Relaxed point defects in MgSiO3 (Pbcn)

Each is one defect in a periodic cell, named by the atoms that it adds and removes. Nearby atoms may have rearranged, and its site needn't be the most stable one. Unless it was free, the lattice is the bulk crystal's, which may come from another functional.

N in place of one O atom (Mg16NO47Si16, charge +1, atomic moments summing to 1.4 μB), loosely relaxed in r2SCAN:
80
Lattice="0 -8.7269 -5.318 0 8.7269 -5.318 9.2641 0 -5.318" pbc="T T T"
Mg 9.165 -0.929 -14.581
Si 6.549 0.784 -13.664
O 8.168 0.792 -13.72
O 8.082 -2.197 -13.623
O 7.869 -4.171 -12.181
O 6.017 0.229 -12.187
O 7.891 4.611 -12.192
Mg 9.259 0.816 -11.968
Mg 4.713 2.111 -12.003
Mg 9.249 6.436 -11.979
Mg 9.249 -2.308 -11.948
O 3.28 0.178 -11.757
O 8.165 -0.815 -11.063
O 5.755 3.57 -11.067
O 8.09 -6.552 -10.984
Si 7.309 -5.156 -10.994
O 5.756 -2.179 -11.013
Si 6.548 -0.796 -11.001
O 8.166 2.212 -11.044
Si 7.368 3.59 -11.004
Si 2.938 0.76 -10.27
O 3.636 2.169 -10.266
O 3.518 -3.548 -10.216
N 1.203 0.934 -10.155
O 7.855 -4.571 -9.523
O 6.008 -0.202 -9.54
O 7.877 4.152 -9.521
Mg 4.617 -5.202 -9.315
Mg 4.631 -2.101 -9.301
Mg 9.262 -0.823 -9.319
Mg 4.679 3.568 -9.297
Mg 9.078 -6.318 -9.223
O 3.287 -0.27 -9.069
O 5.801 -6.537 -8.382
O 5.717 -3.546 -8.394
O 8.116 -2.157 -8.363
Si 6.542 0.805 -8.353
O 8.157 0.837 -8.436
O 5.709 5.176 -8.391
Si 7.33 -3.542 -8.335
O 5.772 2.197 -8.343
Si 7.32 5.136 -8.322
O 1.13 2.161 -7.689
Si 1.924 -5.167 -7.6
O 3.54 -5.202 -7.551
O 3.472 -2.226 -7.595
O 1.084 -0.826 -7.591
Si 2.702 -0.838 -7.595
O 3.533 3.529 -7.578
Si 1.926 3.569 -7.643
O 3.458 6.519 -7.62
O 6.028 0.217 -6.878
Mg 9.153 0.849 -6.704
Mg 4.631 2.075 -6.651
Mg 4.637 -3.535 -6.642
Mg 4.613 5.202 -6.645
O 1.39 -4.144 -6.423
O 3.229 0.195 -6.431
O 1.378 4.525 -6.417
O 5.778 -2.185 -5.7
Si 6.548 -0.794 -5.685
O 8.175 -0.797 -5.731
O 5.7 3.559 -5.741
Si 1.931 -3.55 -4.962
O 1.151 -2.159 -4.956
Si 2.707 0.791 -4.964
O 3.497 2.173 -4.956
Si 1.905 5.138 -4.956
O 3.545 -3.552 -4.898
O 1.092 0.826 -4.905
O 1.108 6.531 -4.949
O 6.015 -0.226 -4.212
Mg 4.631 -2.072 -3.994
Mg 0.012 2.309 -4.002
O 1.378 -4.549 -3.768
O 3.233 -0.221 -3.772
O 1.383 4.12 -3.759
Si 2.694 -0.813 -2.316
O 1.078 -0.789 -2.216
O 1.13 2.17 -2.23

N in place of one O atom (Mg16NO47Si16, charge +3), loosely relaxed in r2SCAN:
80
Lattice="0 -8.7269 -5.318 0 8.7269 -5.318 9.2641 0 -5.318" pbc="T T T"
Mg 9.223 -0.876 -14.625
O 8.215 -2.373 -13.769
O 8.229 0.773 -13.719
Si 6.896 1.234 -12.967
O 7.978 -4.372 -12.32
O 6.068 0.004 -12.291
O 7.865 4.454 -12.297
O 3.272 0.233 -11.762
O 7.633 1.967 -11.563
Si 7.207 3.504 -11.134
O 5.616 3.591 -11.059
Si 7.399 -5.095 -10.961
O 5.812 -2.287 -10.959
Si 6.589 -0.908 -11.031
O 8.219 -0.901 -11.043
O 8.202 -6.457 -10.793
Si 2.71 0.77 -10.265
O 3.563 -3.566 -10.188
O 1.107 0.752 -10.189
O 3.42 2.192 -10.237
O 7.883 -4.137 -9.666
O 6.054 -0.174 -9.651
O 7.912 3.869 -9.672
Mg 4.656 -5.157 -9.267
Mg 4.592 -2.061 -9.316
Mg 0.159 2.237 -9.264
Mg 4.588 3.481 -9.28
Mg 4.888 6.429 -9.301
O 3.287 -0.257 -9.124
O 5.635 -3.572 -8.356
Si 6.556 0.808 -8.449
O 8.19 0.882 -8.443
O 5.824 5.005 -8.408
Si 7.437 4.964 -8.424
Si 7.226 -3.536 -8.317
O 5.748 2.163 -8.347
O 5.773 -6.528 -8.22
O 7.703 -1.987 -7.904
O 3.618 6.564 -7.676
Si 2.723 -0.77 -7.649
Si 1.937 3.609 -7.559
Si 1.898 -5.092 -7.53
O 3.503 -5.123 -7.542
O 3.546 -2.115 -7.529
O 1.11 -0.84 -7.55
O 1.15 2.218 -7.504
O 3.551 3.572 -7.507
O 6.095 0.026 -7.059
Mg 0.053 -2.362 -6.677
Mg 0.105 0.723 -6.7
Mg 4.446 -6.586 -6.631
Mg 4.56 -3.526 -6.623
Mg 4.708 2.112 -6.639
Mg 4.688 5.141 -6.621
Mg 0.23 6.418 -6.567
Si 6.91 -1.252 -6.476
O 3.181 0.39 -6.537
Mg 9.22 0.917 -6.546
O 1.392 -4.047 -6.355
O 1.386 4.623 -6.37
O 8.289 -0.828 -5.779
O 5.948 -2.253 -5.695
O 5.783 3.532 -5.682
Si 2.59 1.035 -5.162
Si 1.952 -3.505 -4.873
O 1.007 0.982 -4.915
O 3.455 2.326 -4.944
Si 1.958 5.165 -4.883
O 1.257 6.594 -4.887
O 3.567 -3.529 -4.849
O 1.212 -2.081 -4.829
O 4.525 -0.261 -4.171
Mg 0.013 -0.728 -3.989
N 3.321 -0.045 -3.862
Mg 0.05 2.412 -3.8
O 1.39 -4.531 -3.702
O 1.351 4.18 -3.697
O 1.148 -0.863 -2.294
Si 2.754 -0.85 -2.229
O 1.152 2.222 -2.165

N in place of one O atom (Mg16NO47Si16, charge +2, atomic moments summing to 0.8 μB), loosely relaxed in r2SCAN:
80
Lattice="0 -8.7269 -5.318 0 8.7269 -5.318 9.2641 0 -5.318" pbc="T T T"
Mg 9.23 -0.878 -14.617
O 8.215 -2.363 -13.759
O 8.239 0.776 -13.706
Si 6.912 1.256 -12.955
O 7.956 -4.36 -12.325
O 6.055 0.058 -12.26
O 7.856 4.434 -12.308
O 3.278 0.204 -11.723
O 7.664 1.972 -11.539
Si 7.203 3.503 -11.13
O 5.611 3.567 -11.051
Si 7.389 -5.104 -10.972
O 5.811 -2.264 -10.963
Si 6.582 -0.881 -11.024
O 8.209 -0.873 -11.044
O 8.206 -6.461 -10.816
Si 2.716 0.757 -10.254
O 3.563 -3.554 -10.19
O 1.109 0.747 -10.185
O 3.421 2.185 -10.236
O 7.876 -4.159 -9.67
O 7.904 3.884 -9.669
O 6.043 -0.165 -9.639
Mg 4.651 -5.174 -9.284
Mg 4.583 -2.054 -9.313
Mg 0.156 2.238 -9.275
Mg 4.586 3.49 -9.286
Mg 4.836 6.491 -9.33
O 3.285 -0.249 -9.089
O 5.632 -3.567 -8.368
Si 6.551 0.807 -8.43
O 8.184 0.889 -8.446
O 5.807 5.042 -8.432
Si 7.419 4.985 -8.431
Si 7.223 -3.549 -8.323
O 5.733 2.158 -8.321
O 5.828 -6.464 -8.199
O 7.718 -2.005 -7.908
O 3.582 6.543 -7.652
O 3.508 -5.146 -7.55
Si 2.734 -0.767 -7.608
Si 1.936 3.606 -7.57
Si 1.903 -5.107 -7.546
O 3.547 -2.124 -7.519
O 1.117 -0.849 -7.538
O 1.145 2.219 -7.523
O 3.547 3.589 -7.537
O 6.102 -0.003 -7.06
Mg 0.037 -2.359 -6.658
Mg 0.146 0.732 -6.687
Mg 4.447 -6.634 -6.648
Mg 4.565 -3.543 -6.626
Mg 9.24 0.897 -6.561
Mg 4.651 2.122 -6.63
Mg 4.674 5.17 -6.638
Mg 0.267 6.446 -6.588
Si 6.918 -1.279 -6.475
O 3.183 0.383 -6.504
O 1.391 -4.069 -6.377
O 1.385 4.625 -6.383
O 8.297 -0.837 -5.78
O 5.981 -2.311 -5.716
O 5.776 3.536 -5.697
Si 2.653 1.003 -5.063
O 3.432 2.373 -4.999
Si 1.928 -3.518 -4.889
O 3.544 -3.527 -4.867
O 1.037 0.973 -4.902
Si 1.959 5.159 -4.894
O 1.249 6.583 -4.882
O 1.119 -2.142 -4.846
O 4.591 -0.262 -4.149
Mg 0.044 -0.714 -4.002
N 3.314 -0.023 -3.796
Mg 0.057 2.4 -3.826
O 1.381 -4.555 -3.719
O 1.356 4.168 -3.712
O 1.157 -0.83 -2.296
Si 2.783 -0.817 -2.281
O 1.147 2.216 -2.179

N in place of one O atom (Mg16NO47Si16, atomic moments summing to 0.7 μB), loosely relaxed in r2SCAN:
80
Lattice="0 -8.7269 -5.318 0 8.7269 -5.318 9.2641 0 -5.318" pbc="T T T"
Mg 9.26 -0.841 -14.63
O 8.118 -2.177 -13.66
O 8.179 0.823 -13.714
Si 6.566 0.806 -13.643
O 7.869 -4.146 -12.176
O 6.034 0.213 -12.179
O 7.87 4.582 -12.176
Mg 9.255 0.845 -11.976
Mg 4.636 2.085 -11.958
Mg 9.26 6.429 -11.962
O 3.249 0.233 -11.784
O 8.176 -0.828 -11.054
O 8.127 -6.546 -11.009
Si 7.34 -5.162 -10.99
O 5.768 -2.186 -11.005
Si 6.56 -0.804 -10.99
O 8.122 2.184 -11.001
O 5.723 3.55 -11.047
Si 7.337 3.57 -10.985
Si 2.709 0.791 -10.308
O 3.499 2.173 -10.262
O 3.54 -3.561 -10.197
O 1.095 0.818 -10.231
O 7.869 -4.584 -9.519
O 6.031 -0.221 -9.521
O 7.867 4.153 -9.517
Mg 4.641 -5.197 -9.292
Mg 4.63 -2.072 -9.307
Mg 4.632 3.519 -9.301
O 3.236 -0.263 -9.156
O 5.725 -3.54 -8.389
O 8.133 -2.187 -8.35
O 8.177 0.814 -8.396
O 5.717 5.177 -8.382
O 5.779 -6.535 -8.326
Si 7.341 -3.569 -8.329
Si 6.561 0.791 -8.331
O 5.777 2.178 -8.346
Si 7.333 5.163 -8.326
Si 2.706 -0.779 -7.663
Si 1.922 -5.157 -7.619
O 3.537 -5.174 -7.551
O 3.512 -2.151 -7.585
O 1.092 -0.824 -7.577
O 1.118 2.192 -7.621
O 3.535 3.529 -7.551
Si 1.92 3.568 -7.624
O 3.458 6.49 -7.536
O 6.025 0.208 -6.863
Mg 0.009 -2.286 -6.653
Mg 4.638 2.059 -6.654
Mg 4.637 -3.515 -6.638
O 3.213 0.328 -6.553
Mg 4.636 5.176 -6.628
O 1.389 -4.135 -6.433
O 1.389 4.568 -6.425
O 5.777 -2.184 -5.665
Si 6.556 -0.795 -5.664
O 8.172 -0.82 -5.735
O 5.724 3.537 -5.731
Si 1.932 -3.562 -4.963
Si 2.698 0.802 -5.034
Si 1.925 5.155 -4.962
O 3.545 -3.568 -4.897
O 1.17 -2.159 -4.947
O 1.085 0.829 -4.933
O 3.529 2.156 -4.914
O 1.133 6.537 -4.946
O 6.033 -0.187 -4.205
Mg 0.002 -6.436 -3.998
Mg 4.608 -2.091 -3.977
Mg -0.001 -0.836 -3.987
Mg 0.002 2.293 -3.989
N 3.259 -0.345 -3.879
O 1.391 -4.565 -3.772
O 1.388 4.144 -3.772
Si 2.707 -0.832 -2.285
O 1.132 2.186 -2.284
O 1.087 -0.826 -2.236
Mg -0.001 0.834 -1.332

N in place of one O atom (Mg32NO95Si32, charge -1), loosely relaxed in r2SCAN:
160
Lattice="9.2641 -8.7269 0 -9.2641 -8.7269 0 0 -8.7269 -10.636" pbc="T T T"
Si 1.912 -21.035 -10.284
O 1.087 -19.678 -10.276
Si -6.554 -16.657 -10.283
O -5.764 -15.275 -10.265
O 3.451 -15.225 -10.294
Si 1.926 -12.293 -10.284
O 1.14 -10.905 -10.266
O 3.525 -21.02 -10.221
Si 2.749 -16.685 -10.249
O -8.169 -16.634 -10.221
O 1.1 -16.623 -10.242
O 3.54 -12.263 -10.222
O -1.397 -22.035 -9.52
O -3.238 -17.673 -9.516
O 6.116 -17.645 -9.53
O -1.407 -13.295 -9.517
Mg 0.008 -23.887 -9.301
Mg -4.626 -19.535 -9.308
Mg 4.53 -19.465 -9.293
Mg 0.058 -18.278 -9.303
Mg 0.028 -15.185 -9.322
Mg 4.619 -13.955 -9.316
Mg -4.637 -13.909 -9.304
Mg -0.008 -9.562 -9.308
O 1.388 -22.052 -9.09
N 3.33 -17.752 -9.134
O -6.024 -17.677 -9.099
O 1.389 -13.298 -9.094
O -3.538 -20.995 -8.395
O -1.093 -16.63 -8.396
O -3.558 -12.247 -8.39
O -1.071 -7.89 -8.376
Si -1.922 -21.016 -8.331
O -1.133 -19.633 -8.35
Si -2.704 -16.654 -8.33
Si 6.572 -16.646 -8.328
O -3.499 -15.272 -8.349
O 5.787 -15.259 -8.34
Si -1.945 -12.279 -8.331
O -1.135 -10.906 -8.342
Si 2.728 -18.259 -7.669
O -8.116 -15.283 -7.603
O 1.122 -15.257 -7.598
Si -7.337 -13.892 -7.618
O -5.723 -13.925 -7.559
Si 1.92 -13.885 -7.628
O 3.535 -13.91 -7.559
O 3.5 -10.911 -7.608
O 1.095 -9.552 -7.562
Si 2.709 -9.529 -7.63
O 3.401 -19.717 -7.502
O 1.085 -18.256 -7.529
O -1.4 -21.604 -6.861
O -3.238 -17.237 -6.859
O 6.043 -17.229 -6.855
O -1.406 -12.866 -6.86
Mg 0.029 -19.722 -6.659
Mg 0.015 -16.629 -6.655
Mg -4.63 -15.38 -6.651
Mg 4.598 -15.429 -6.669
Mg 4.633 -12.268 -6.651
Mg -4.645 -12.246 -6.642
Mg -0.004 -11.018 -6.649
Mg 0.002 -7.888 -6.645
O 3.239 -8.508 -6.451
O 3.243 -17.262 -6.407
O -7.879 -12.896 -6.422
O 1.393 -12.865 -6.439
Si -2.711 -18.254 -5.67
O -1.099 -18.276 -5.728
O -1.137 -15.272 -5.691
O -3.541 -13.914 -5.731
Si -1.925 -13.887 -5.674
O 5.716 -13.926 -5.739
Si 7.331 -13.892 -5.675
O -3.489 -10.907 -5.68
O 5.759 -10.91 -5.687
Si -2.707 -9.52 -5.669
O -1.089 -9.547 -5.728
O -1.132 -6.543 -5.685
Si 2.707 -16.671 -4.969
O -5.768 -15.275 -4.955
Si -7.339 -12.297 -4.966
Si 1.921 -12.293 -4.967
Si 2.709 -7.932 -4.979
O 1.13 -19.645 -4.935
O 1.089 -16.642 -4.892
O 3.482 -15.274 -4.942
O -5.725 -12.286 -4.878
O 3.536 -12.271 -4.902
O 1.132 -10.909 -4.95
O 1.094 -7.905 -4.906
O -3.242 -17.673 -4.2
O -1.395 -13.31 -4.201
O 7.856 -13.309 -4.201
O -3.237 -8.942 -4.196
Mg -0.001 -18.296 -3.991
Mg 0.002 -15.174 -3.995
Mg -4.637 -13.929 -3.986
Mg 4.628 -13.937 -3.996
Mg -4.642 -10.801 -3.992
Mg 4.623 -10.798 -3.984
Mg 0.005 -9.561 -3.984
Mg -0.002 -6.431 -3.99
O 1.391 -13.311 -3.781
O 3.236 -8.962 -3.812
O -6.024 -8.947 -3.765
O 1.384 -4.581 -3.777
O -1.096 -16.633 -3.077
O -3.538 -12.27 -3.075
O 5.716 -12.27 -3.073
O -1.092 -7.906 -3.073
Si -2.713 -16.662 -3.006
O -3.508 -15.28 -3.026
Si -1.924 -12.294 -3.012
Si 7.332 -12.295 -3.01
O -1.134 -10.91 -3.031
O 8.125 -10.913 -3.03
Si -2.707 -7.93 -3.006
O -3.496 -6.546 -3.026
O 1.137 -15.28 -2.295
O -5.732 -13.897 -2.254
Si 1.924 -13.895 -2.312
O -5.767 -10.91 -2.28
O 3.504 -10.881 -2.276
Si -6.555 -9.526 -2.302
O 1.099 -9.545 -2.25
Si 2.719 -9.489 -2.31
O 1.119 -6.534 -2.301
Si 1.918 -5.159 -2.308
O 3.539 -13.91 -2.247
O -8.17 -9.55 -2.242
O -1.397 -12.877 -1.543
O -3.239 -8.508 -1.536
O 6.036 -8.527 -1.545
O -1.397 -4.146 -1.542
Mg -0.003 -16.622 -1.331
Mg -4.63 -12.261 -1.328
Mg 4.628 -12.234 -1.313
Mg 0 -11.01 -1.331
Mg 0.02 -7.885 -1.32
Mg 4.582 -6.669 -1.33
Mg -4.63 -6.646 -1.328
Mg 0.003 -2.296 -1.332
O 3.231 -8.404 -1.2
O 1.389 -12.892 -1.124
O -6.025 -8.509 -1.115
O 1.39 -4.14 -1.119
O -1.127 -15.27 -0.368
O -3.54 -13.917 -0.424
Si -1.927 -13.892 -0.352
O -3.49 -10.908 -0.37
O 8.189 -9.557 -0.432
O -1.089 -9.54 -0.415
O -1.143 -6.54 -0.37
O -3.544 -5.181 -0.415
O 5.775 -10.913 -0.349
Si -2.7 -9.523 -0.349
Si 6.568 -9.533 -0.348
Si -1.929 -5.156 -0.347
